Relaxed structures from a DFT study of a free-standing (100) film of 6 cation layers cut from monoclinic (P21/c) Hf0.5Zr0.5O2; Hf and Zr in alternate planes, 2×1 cell, bare

They can include metastable forms, forms that only their symmetry keeps from distorting, and reference structures, such as a clean host or a free molecule. Many lattices were held, and may come from another functional. Learned potentials proposed many of the starting structures, and made any amorphous part.

A film (12 Hf, 48 O and 12 Zr atoms), relaxed in r2SCAN+rVV10:
72
Lattice="10.4176 0 0 0 5.2685 0 0 0 28.4" pbc="T T F"
O 1.552 1.835 7.025
O 0.969 4.46 7.037
O 6.096 1.289 7.082
O 6.846 3.916 7.07
Zr 2.225 0.318 8.036
Zr 7.435 0.252 8.047
Hf 0.339 2.949 8.137
Hf 5.551 2.886 8.144
O 9.122 1.568 8.747
O 3.914 4.176 8.752
O 3.888 1.581 8.927
O 9.137 4.187 8.926
O 1.321 1.608 9.532
O 6.585 1.694 9.536
O 1.29 4.223 9.534
O 6.448 4.311 9.536
Zr 4.946 0.332 10.311
Zr 10.158 0.307 10.287
Hf 2.853 2.938 10.287
Hf 8.061 2.973 10.316
O 9.577 2.093 11.309
O 3.417 4.714 11.29
O 8.616 4.742 11.34
O 4.376 2.115 11.358
O 0.789 0.246 12.082
O 6.001 0.272 12.098
O 1.78 2.871 12.059
O 6.984 2.9 12.076
Hf 0.226 2.045 13.09
Hf 5.438 2.056 13.11
Zr 2.37 4.681 13.085
Zr 7.575 4.693 13.108
O 3.951 3.336 13.95
O 9.166 3.331 13.945
O 3.857 0.72 13.95
O 9.072 0.725 13.953
O 1.348 0.838 14.482
O 6.56 0.84 14.504
O 1.258 3.45 14.478
O 6.463 3.452 14.5
Hf 2.829 2.122 15.338
Hf 8.044 2.124 15.344
Zr 4.969 4.756 15.347
Zr 10.184 4.755 15.341
O 4.38 1.287 16.372
O 9.593 1.284 16.373
O 3.394 3.91 16.351
O 8.607 3.914 16.35
O 1.764 2.069 17.102
O 6.977 2.069 17.109
O 0.808 4.714 17.124
O 6.013 4.714 17.13
Hf 0.252 1.223 18.139
Hf 5.461 1.225 18.14
Zr 2.339 3.861 18.139
Zr 7.548 3.863 18.139
O 3.943 2.49 18.901
O 9.153 2.491 18.901
O 3.874 5.143 18.906
O 9.084 5.142 18.905
O 1.367 0.023 19.583
O 6.576 0.025 19.585
O 1.239 2.629 19.579
O 6.447 2.631 19.581
Hf 2.947 1.31 20.294
Hf 8.156 1.311 20.294
Zr 4.825 3.945 20.389
Zr 10.035 3.945 20.389
O 4.229 0.279 21.375
O 9.439 0.279 21.374
O 3.499 2.906 21.362
O 8.709 2.906 21.363

A film (12 Hf, 48 O and 12 Zr atoms), relaxed in r2SCAN+rVV10:
72
Lattice="10.4176 0 0 0 5.2685 0 0 0 28.4" pbc="T T F"
O 1.558 1.85 7.004
O 6.852 3.929 7.049
O 0.972 4.475 7.015
O 6.102 1.303 7.06
Zr 2.23 0.331 8.014
Zr 7.44 0.266 8.025
Hf 5.556 2.899 8.122
Hf 0.343 2.964 8.115
O 9.128 1.583 8.726
O 3.918 4.188 8.729
O 3.893 1.593 8.905
O 9.141 4.202 8.906
O 1.325 1.622 9.511
O 6.59 1.708 9.514
O 1.295 4.237 9.512
O 6.452 4.325 9.515
Zr 4.951 0.345 10.29
Zr 10.162 0.322 10.266
Hf 2.857 2.951 10.266
Hf 8.065 2.989 10.295
O 4.383 2.13 11.333
O 9.58 2.109 11.29
O 3.419 4.728 11.266
O 8.621 4.758 11.322
O 1.783 2.884 12.038
O 0.791 0.262 12.06
O 6.007 0.286 12.079
O 6.99 2.917 12.055
Hf 0.227 2.06 13.071
Hf 5.445 2.07 13.086
Zr 2.372 4.695 13.061
Zr 7.582 4.709 13.091
O 3.86 0.734 13.918
O 9.078 0.741 13.944
O 9.168 3.347 13.936
O 3.957 3.35 13.918
O 1.349 0.851 14.458
O 6.567 0.858 14.485
O 1.259 3.468 14.458
O 6.47 3.464 14.478
Hf 2.835 2.132 15.307
Hf 8.046 2.145 15.333
Zr 4.972 4.764 15.315
Zr 10.191 4.775 15.332
O 4.383 1.29 16.343
O 3.4 3.914 16.323
O 8.609 3.944 16.338
O 9.6 1.316 16.361
O 1.773 2.073 17.059
O 6.979 2.095 17.115
O 0.818 4.742 17.128
O 6.013 4.713 17.084
Hf 0.253 1.249 18.133
Hf 5.461 1.216 18.105
Zr 2.347 3.855 18.109
Zr 7.558 3.883 18.133
O 3.985 2.494 18.885
O 9.139 2.58 18.888
O 3.847 5.146 18.885
O 9.108 5.234 18.887
O 6.537 0.003 19.495
O 1.289 2.606 19.492
O 1.314 0.012 19.667
O 6.523 2.622 19.676
Hf 8.157 1.24 20.284
Hf 2.951 1.302 20.277
Zr 4.835 3.937 20.374
Zr 10.044 3.87 20.385
O 3.495 2.9 21.337
O 4.247 0.273 21.351
O 9.371 2.354 21.396
O 8.788 4.997 21.383
